Relaxed crystal structures

Sc2NiSi (P21/m), relaxed in PBE:
{"group": "P2_1/m", "cell": {"a": 5.386, "b": 3.977, "c": 7.022, "beta": 110.22}, "sites": [["Sc", "2e", 0.2911, 0.25, 0.06], ["Sc", "2e", 0.2794, 0.25, 0.5864], ["Ni", "2e", 0.8776, 0.25, 0.2148], ["Si", "2e", 0.84, 0.25, 0.7126]]}

Sc2NiSi (Pmn21), relaxed in PBE:
{"group": "Pmn2_1", "cell": {"a": 3.963, "b": 6.667, "c": 5.352}, "sites": [["Sc", "2a", 0, 0.939, 0.133], ["Sc", "2a", 0, 0.4096, 0.3602], ["Ni", "2a", 0, 0.7759, 0.6113], ["Si", "2a", 0, 0.2974, 0.8592]]}

ScNi2Si3 (I4/mmm), relaxed in PBE:
{"group": "I4/mmm", "cell": {"a": 3.803, "c": 23.746}, "sites": [["Sc", "4e", 0, 0, 0.3502], ["Ni", "4e", 0, 0, 0.0997], ["Ni", "4d", 0, 0.5, 0.25], ["Si", "4e", 0, 0, 0.1943], ["Si", "8g", 0, 0.5, 0.05]]}

Sc3Ni2Si2 (C2/m), relaxed in PBE:
{"group": "C2/m", "cell": {"a": 17.617, "b": 4.065, "c": 6.574, "beta": 100.49}, "sites": [["Sc", "2a", 0, 0, 0], ["Sc", "2c", 0, 0, 0.5], ["Sc", "4i", 0.6795, 0, 0.0915], ["Sc", "4i", 0.7006, 0, 0.6243], ["Ni", "4i", 0.5689, 0, 0.3354], ["Si", "4i", 0.5636, 0, 0.7609], ["Si", "4i", 0.1384, 0, 0.3505], ["Ni", "4i", 0.1387, 0, 0.8034]]}

Sc8Ni5Si7 (Amm2), relaxed in PBE:
{"group": "Amm2", "cell": {"a": 16.82, "b": 3.959, "c": 9.751}, "sites": [["Sc", "2a", 0, 0, 0.1389], ["Sc", "4c", 0.1075, 0, 0.4182], ["Sc", "4c", 0.2816, 0, 0.5823], ["Sc", "4c", 0.3937, 0, 0.8649], ["Sc", "2b", 0.5, 0, 0.5856], ["Ni", "4c", 0.1207, 0, 0.7102], ["Ni", "4c", 0.2657, 0, 0.2898], ["Ni", "2b", 0.5, 0, 0.3025], ["Si", "2a", 0, 0, 0.8409], ["Si", "4c", 0.1636, 0, 0.1152], ["Si", "4c", 0.2262, 0, 0.8843], ["Si", "4c", 0.3857, 0, 0.1599]]}

Sc2NiSi (Amm2), relaxed in PBE:
{"group": "Amm2", "cell": {"a": 3.989, "b": 3.517, "c": 10.032}, "sites": [["Sc", "2a", 0, 0, 0.143], ["Ni", "2a", 0, 0, 0.4295], ["Sc", "2b", 0.5, 0, 0.8537], ["Si", "2b", 0.5, 0, 0.569]]}

ScNiSi2 (Cmcm), relaxed in PBE:
{"group": "Cmcm", "cell": {"a": 3.741, "b": 16.787, "c": 3.812}, "sites": [["Sc", "4c", 0, 0.101, 0.25], ["Ni", "4c", 0, 0.3286, 0.25], ["Si", "4c", 0, 0.4602, 0.25], ["Si", "4c", 0, 0.7487, 0.25]]}

ScNi2Si5 (Cmmm), relaxed in PBE:
{"group": "Cmmm", "cell": {"a": 3.772, "b": 32.823, "c": 3.761}, "sites": [["Sc", "4i", 0, 0.2014, 0], ["Ni", "4j", 0, 0.339, 0.5], ["Ni", "4i", 0, 0.0767, 0], ["Si", "4j", 0, 0.2709, 0.5], ["Si", "4j", 0, 0.1226, 0.5], ["Si", "4i", 0, 0.3774, 0], ["Si", "4j", 0, 0.0363, 0.5], ["Si", "4i", 0, 0.4637, 0]]}

Sc2Ni3Si6 (Cmmm), relaxed in PBE:
{"group": "Cmmm", "cell": {"a": 3.865, "b": 21.616, "c": 3.826}, "sites": [["Sc", "4i", 0, 0.1743, 0], ["Ni", "4j", 0, 0.3824, 0.5], ["Ni", "2a", 0, 0, 0], ["Si", "4j", 0, 0.2803, 0.5], ["Si", "4j", 0, 0.0627, 0.5], ["Si", "4i", 0, 0.4383, 0]]}
